Relaxed surfaces of Li6BaCa3P2N8 (P21/c)

Miller indices refer to the conventional cell with roughly a = 5.7 Å, b = 7.0 Å, c = 12.1 Å, beta = 90.3°. A slab's termination, or an adsorbate's site, needn't be the most stable one. Unless it was free, the lattice is the bulk crystal's, which may come from another functional.

A (102) slab (6 Ba, 18 Ca, 36 Li, 48 N and 12 P atoms), relaxed in r2SCAN with the first 44 atoms held:
120
Lattice="7.1409 0 0 0 17.0544 0 0 0 28.3419" pbc="T T F"
Li 2.302 6.814 12.059
Li 4.838 7.99 12.124
Li 1.268 15.341 12.059
Li 5.873 16.517 12.124
Ca 5.608 2.757 12.3
Ca 5.104 11.284 12.3
Li 1.872 0.545 12.832
N 7.056 0.948 12.833
N 3.492 1.747 12.772
Li 1.698 9.072 12.832
N 3.655 9.476 12.833
N 0.078 10.274 12.772
N 2.248 7.438 13.938
N 1.322 15.966 13.938
Li 4.219 0.277 13.969
N 5.026 7.388 14.006
Li 6.493 8.804 13.969
N 5.685 15.915 14.006
P 3.663 8.389 14.09
P 7.049 16.916 14.09
Ba 0 5.472 14.171
Ca 3.57 5.472 14.171
Ca 0 13.999 14.171
Ba 3.57 13.999 14.171
P 3.478 2.555 14.252
N 2.115 3.555 14.336
P 0.092 11.082 14.252
N 1.456 12.083 14.336
Li 0.648 2.139 14.372
N 4.893 3.505 14.403
Li 2.922 10.667 14.372
N 5.819 12.032 14.403
N 3.486 1.468 15.509
Li 5.442 1.871 15.51
N 0.085 9.995 15.509
Li 5.269 10.398 15.51
N 7.063 0.669 15.57
N 3.649 9.196 15.57
Ca 1.533 8.187 16.042
Ca 2.037 16.714 16.042
Li 2.302 2.953 16.217
Li 1.268 11.48 16.217
Li 4.838 4.129 16.283
Li 5.873 12.657 16.283
Li 5.828 3.527 8.048
Ca 5.226 14.918 8.125
Ca 5.466 6.407 8.198
Li 1.73 6.292 8.408
Li 1.935 4.047 8.53
Li 1.717 12.907 8.53
N 0.023 4.886 8.681
N 3.489 5.453 8.652
N 0.027 14.025 8.75
N 3.841 13.308 8.81
Li 5.852 12.521 8.985
N 1.345 2.772 9.842
N 5.729 2.77 9.793
N 2.217 11.274 9.78
P 7.112 3.729 9.945
Li 4.119 4.03 9.916
N 4.971 11.078 9.949
P 3.65 12.148 9.951
Ca 0.073 0.802 10.137
P 3.447 6.349 10.084
N 2.069 7.31 10.104
Ba 0.019 9.652 10.064
Li 2.843 14.472 10.145
P 0.102 14.937 10.103
N 5.769 15.976 10.11
Ba 3.528 0.674 10.17
N 4.868 7.316 10.159
Ca 3.445 9.315 10.175
N 1.463 15.969 10.211
Li 0.516 6.063 10.343
Li 5.209 14.132 11.125
N 7.048 4.544 11.416
N 3.49 5.333 11.393
Li 5.404 5.718 11.402
N 3.599 12.974 11.458
N 0.015 14.056 11.512
Ca 1.432 12.184 11.828
Ca 2.022 3.537 11.931
Ca 5.593 15.933 16.411
Ca 5.002 7.287 16.514
N 3.585 5.415 16.83
N 0.028 6.497 16.883
Li 1.833 13.753 16.94
N 7.061 14.137 16.949
N 3.478 14.927 16.926
Li 1.638 5.339 17.217
Li 4.086 13.407 17.999
N 5.034 3.501 18.131
Ca 3.644 1.614 18.205
Ba 7.098 1.743 18.172
N 2.198 3.494 18.232
P 3.673 4.533 18.239
Li 6.413 4.999 18.197
Ca 7.016 10.156 18.167
N 1.297 12.155 18.183
N 5.64 12.161 18.238
Ba 3.589 9.818 18.278
P 7.018 13.121 18.258
P 0.08 7.323 18.39
N 1.4 8.392 18.393
Li 0.549 15.44 18.426
P 3.542 15.742 18.397
N 2.159 16.7 18.549
N 4.915 16.699 18.5
N 5.787 8.196 18.562
Li 2.282 6.95 19.357
N 0.271 6.162 19.532
N 3.598 5.446 19.592
N 7.059 14.018 19.69
N 3.594 14.585 19.661
Li 5.287 6.564 19.812
Li 5.505 15.424 19.812
Li 5.301 13.179 19.933
Ca 1.896 13.064 20.144
Ca 1.655 4.553 20.217
Li 2.257 15.944 20.294

A (102) slab (6 Ba, 18 Ca, 36 Li, 48 N and 12 P atoms), relaxed in r2SCAN with the first 46 atoms held:
120
Lattice="7.1409 0 0 0 17.0544 0 0 0 28.1009" pbc="T T F"
Ca 1.533 8.187 11.883
Ca 2.037 16.714 11.883
Li 2.302 2.953 12.059
Li 4.838 4.129 12.124
Li 1.268 11.48 12.059
Li 5.873 12.657 12.124
Ca 5.104 7.423 12.3
Ca 5.608 15.95 12.3
Li 1.698 5.212 12.832
N 3.655 5.615 12.833
N 0.078 6.414 12.772
Li 1.872 13.739 12.832
N 7.056 14.142 12.833
N 3.492 14.941 12.772
N 2.248 3.578 13.938
N 1.322 12.105 13.938
N 5.026 3.527 14.006
Li 6.493 4.943 13.969
N 5.685 12.054 14.006
Li 4.219 13.47 13.969
P 3.663 4.528 14.09
P 7.049 13.055 14.09
Ba 0 1.611 14.171
Ca 3.57 1.611 14.171
Ca 0 10.138 14.171
Ba 3.57 10.138 14.171
P 0.092 7.221 14.252
N 1.456 8.222 14.336
P 3.478 15.748 14.252
N 2.115 16.749 14.336
Li 2.922 6.806 14.372
N 5.819 8.171 14.403
Li 0.648 15.333 14.372
N 4.893 16.698 14.403
N 0.085 6.134 15.509
Li 5.269 6.537 15.51
N 3.486 14.661 15.509
Li 5.442 15.064 15.51
N 3.649 5.335 15.57
N 7.063 13.862 15.57
Ca 1.533 4.326 16.042
Ca 2.037 12.853 16.042
Li 1.268 7.619 16.217
Li 2.302 16.147 16.217
Li 4.838 0.269 16.283
Li 5.873 8.796 16.283
Li 4.698 7.967 7.924
Li 6.013 16.494 7.924
Ca 5.481 2.497 8.116
Ca 5.231 11.024 8.116
Li 1.796 2.562 8.294
Li 1.774 11.09 8.294
Li 1.942 0.212 8.5
Li 1.628 8.739 8.5
N 3.469 1.638 8.644
N 0.102 10.165 8.644
N 0.006 0.948 8.65
N 3.565 9.475 8.65
Li 4.223 0.236 9.844
N 2.22 7.387 9.808
N 4.978 7.362 9.771
Li 6.488 8.763 9.844
N 1.351 15.914 9.808
N 5.733 15.889 9.771
P 3.605 8.356 9.916
P 7.106 16.883 9.916
P 3.457 2.512 10.064
N 2.077 3.498 10.104
N 4.889 3.485 10.132
Ba 0.015 5.54 10.093
Ca 3.486 5.451 10.144
P 0.113 11.04 10.064
N 1.494 12.025 10.104
N 5.822 12.012 10.132
Ca 0.084 13.978 10.144
Ba 3.556 14.068 10.093
Li 0.598 2.115 10.272
Li 2.973 10.642 10.272
N 7.049 0.645 11.374
N 3.502 1.491 11.364
Li 5.432 1.877 11.392
N 3.662 9.172 11.374
N 0.068 10.018 11.364
Li 5.28 10.405 11.392
Ca 4.976 3.453 16.564
Ca 5.736 11.981 16.564
N 3.558 1.554 16.812
N 0.013 10.081 16.812
N 0.019 2.616 16.854
N 3.551 11.143 16.854
Li 1.626 1.485 17.258
Li 1.945 10.012 17.258
N 5.673 8.202 18.117
N 5.038 16.729 18.117
P 3.68 0.659 18.221
Li 6.444 1.09 18.183
Ca 7.022 6.285 18.237
N 1.335 8.187 18.242
P 7.031 9.186 18.221
Li 4.267 9.617 18.183
Ca 3.689 14.812 18.237
N 2.235 16.714 18.242
Ba 3.549 6.182 18.268
Ba 0.022 14.71 18.268
P 0.1 3.45 18.367
N 1.416 4.503 18.361
P 3.471 11.977 18.367
N 2.154 13.031 18.361
N 5.815 4.296 18.573
N 4.897 12.823 18.573
Li 2.326 3.13 19.345
Li 1.244 11.657 19.345
N 3.634 1.625 19.545
N 0.314 2.269 19.489
N 7.077 10.152 19.545
N 3.256 10.796 19.489
Li 5.325 2.707 19.801
Li 5.386 11.234 19.801
Ca 1.689 0.691 20.219
Ca 1.881 9.219 20.219

A (11-1) slab (6 Ba, 18 Ca, 36 Li, 48 N and 12 P atoms), relaxed in r2SCAN with the first 47 atoms held:
120
Lattice="9.1211 0 0 -3.3723 13.1993 0 0 0 28.4714" pbc="T T F"
Li 2.126 0.316 12.107
Ca 8.386 2.143 12.112
Li 5.525 3.969 12.117
Ca 2.139 8.742 12.112
Li -2.177 11.161 12.066
Li 6.455 6.324 12.158
Ca 0.248 5.365 12.313
N 6.36 0.987 12.726
N 0.165 7.642 12.864
N 0.847 11.138 12.872
Li 1.223 13.183 12.921
N 7.227 4.572 12.971
Li -0.385 9.537 13.043
Ca 3.557 6.133 13.716
Li 5.394 2.268 13.893
N 2.859 0.061 13.97
N 4.759 4.142 14.009
N -1.645 10.744 13.989
N 5.856 6.692 14.062
Li -1.461 7.595 14.108
P -0.192 11.61 14.079
P 7.042 0.666 14.242
Ba 2.06 2.857 14.215
P 6.199 5.047 14.188
Ba 4.935 9.456 14.215
Li 2.209 11.317 14.322
N 8.483 1.572 14.422
P 0.94 7.303 14.351
N 2.393 8.169 14.441
N 4.013 12.22 14.368
Li 7.847 3.445 14.538
N 1.262 5.652 14.46
Ca -2.809 12.779 14.714
Li 1.133 9.375 15.387
N 6.015 1.142 15.459
Li -0.475 5.73 15.509
N -0.099 7.775 15.559
N 0.583 11.27 15.567
N 6.882 4.727 15.704
Ca 3.872 0.349 16.117
Li 7.717 1.745 16.314
Ca 4.855 3.571 16.318
Li 1.994 5.397 16.323
Ca -1.391 10.171 16.318
Li 3.414 12.589 16.272
Li 2.925 7.752 16.365
Ca 5.839 6.793 16.52
Ca 3.499 4.145 8.064
Ca 5.379 7.819 8.149
Li 0.684 1.703 8.247
Li -2.082 11.195 8.179
Li 4.512 11.778 8.475
N 3.749 6.343 8.607
Li 2.818 8.271 8.561
N -2.74 12.891 8.638
N 4.333 9.692 8.7
N 1.728 3.253 8.862
Ca 7.127 4.624 9.619
Li 8.585 0.636 9.833
N 8.356 2.682 9.774
Li 2.046 6.149 9.816
N 2.996 11.841 9.827
N 0.189 5.313 9.934
N 1.859 9.307 9.861
P 3.287 10.19 9.91
P 0.606 3.675 9.966
N 4.809 4.224 10.042
P -1.94 12.536 10.039
Ba 5.355 1.202 10.083
P 4.516 5.89 10.058
N 5.98 6.757 10.133
N -1.607 10.831 10.06
Ba -0.577 8.034 10.181
Li 5.673 10.173 10.152
N 2.904 0.147 10.278
Li 2.168 1.944 10.265
Ca 0.672 11.313 10.445
Li 4.649 7.987 11.091
Li 3.033 4.256 11.165
N 3.521 6.283 11.307
N -2.941 12.894 11.346
N 4.106 9.842 11.386
N 1.276 3.33 11.522
Ca 4.024 12.093 11.96
N 2.823 2.402 16.959
N 5.782 9.06 17.025
N -2.784 12.573 17.048
N 3.672 5.993 17.111
Li 1.144 1.331 17.246
Li 5.194 10.884 17.348
Li 1.756 3.638 18.043
Ca 0.07 7.605 18.018
N 2.332 8.132 18.184
N 8.421 1.489 18.278
Li -1.391 12.19 18.35
N 3.958 12.151 18.324
P 5.398 13.01 18.331
Ba 7.634 4.59 18.379
N 1.289 5.532 18.441
P 2.755 6.537 18.417
Li 4.174 8.776 18.435
Ba 1.509 10.699 18.368
P 3.514 2.091 18.487
P 6.586 8.8 18.531
N 3.838 0.42 18.576
N 4.924 2.977 18.623
N 6.912 7.132 18.628
N -1.073 9.701 18.561
Ca 6.109 0.989 18.745
Li 4.492 4.94 18.726
N 2.342 2.471 19.649
N 5.584 9.318 19.71
N -2.82 12.701 19.75
N 3.581 6.246 19.804
Li 4.842 11.132 19.863
Li 2.607 0.473 20.011
Li 5.273 7.337 20.059
Li -2.08 10.561 20.059
Ca 0.318 1.662 20.267
Ca 2.21 4.748 20.476

A (001) slab (4 Ba, 12 Ca, 24 Li, 32 N and 8 P atoms), relaxed in r2SCAN:
80
Lattice="7.1409 0 0 0 11.3492 0 0 0 28.2985" pbc="T T F"
Ba 3.346 0.653 8.156
Ca 0.128 5.913 8.26
Li 5.646 9.25 8.97
N 1.31 1.778 9.105
N 5.531 1.802 9.142
Li 5.134 3.731 9.111
N 5.789 7.343 9.292
N 1.378 7.405 9.312
Li 1.946 3.613 9.511
Li 1.813 9.323 9.544
N 7.046 4.042 9.719
P 7.003 2.33 9.777
Li 3.883 8.062 9.973
P 0 7.919 10.106
N 7.119 9.565 10.179
N 3.552 10.194 10.314
Li 4.113 2.395 10.45
N 3.585 4.298 10.509
Ca 5.685 11.284 10.836
Ca 5.494 5.655 10.984
Ca 1.853 0.618 11.143
Ca 2.121 6.254 11.163
N 7.023 1.834 11.417
Li 0.639 3.633 11.706
N 0.005 7.301 11.7
Li 0.775 9.167 11.938
N 3.546 7.967 11.986
P 3.534 9.624 11.959
P 3.501 3.861 12.124
Li 5.517 8.358 12.173
N 3.488 2.19 12.253
Li 5.514 2.569 12.441
N 2.114 4.505 12.842
N 2.191 10.222 12.772
N 4.923 10.163 12.79
N 4.902 4.434 12.915
Li 2.183 2.725 13.665
Li 2.425 8.423 13.727
Ca 3.619 0.42 13.96
Ba 7.127 6.04 14.071
Ba 0.013 0.143 14.227
Ca 3.521 5.763 14.338
Li 4.958 3.458 14.634
Li 4.716 9.11 14.572
N 2.239 1.749 15.384
N 5.027 1.678 15.457
N 4.95 7.31 15.526
N 2.218 7.369 15.509
Li 1.627 3.614 15.858
N 3.653 3.993 16.046
Li 1.624 9.174 16.126
P 3.64 2.322 16.175
P 3.607 7.908 16.34
N 3.595 9.566 16.312
Li 6.366 8.365 16.361
Li 6.502 2.55 16.593
N 7.136 10.231 16.598
N 0.118 4.349 16.881
Ca 5.019 11.278 17.135
Ca 5.288 5.565 17.156
Ca 1.647 0.528 17.314
Ca 1.456 6.249 17.462
N 3.556 1.885 17.79
Li 3.028 3.788 17.848
N 3.589 7.339 17.985
N 0.022 7.967 18.12
P 0 9.613 18.193
Li 3.258 9.47 18.325
P 0.137 3.853 18.522
N 0.095 2.141 18.58
Li 5.195 2.57 18.788
Li 5.328 8.21 18.755
N 5.763 10.128 18.987
N 1.351 10.189 19.006
Li 2.007 2.452 19.188
N 1.61 4.381 19.157
N 5.831 4.405 19.194
Li 1.495 8.283 19.329
Ca 7.012 0.27 20.039
Ba 3.795 5.53 20.142
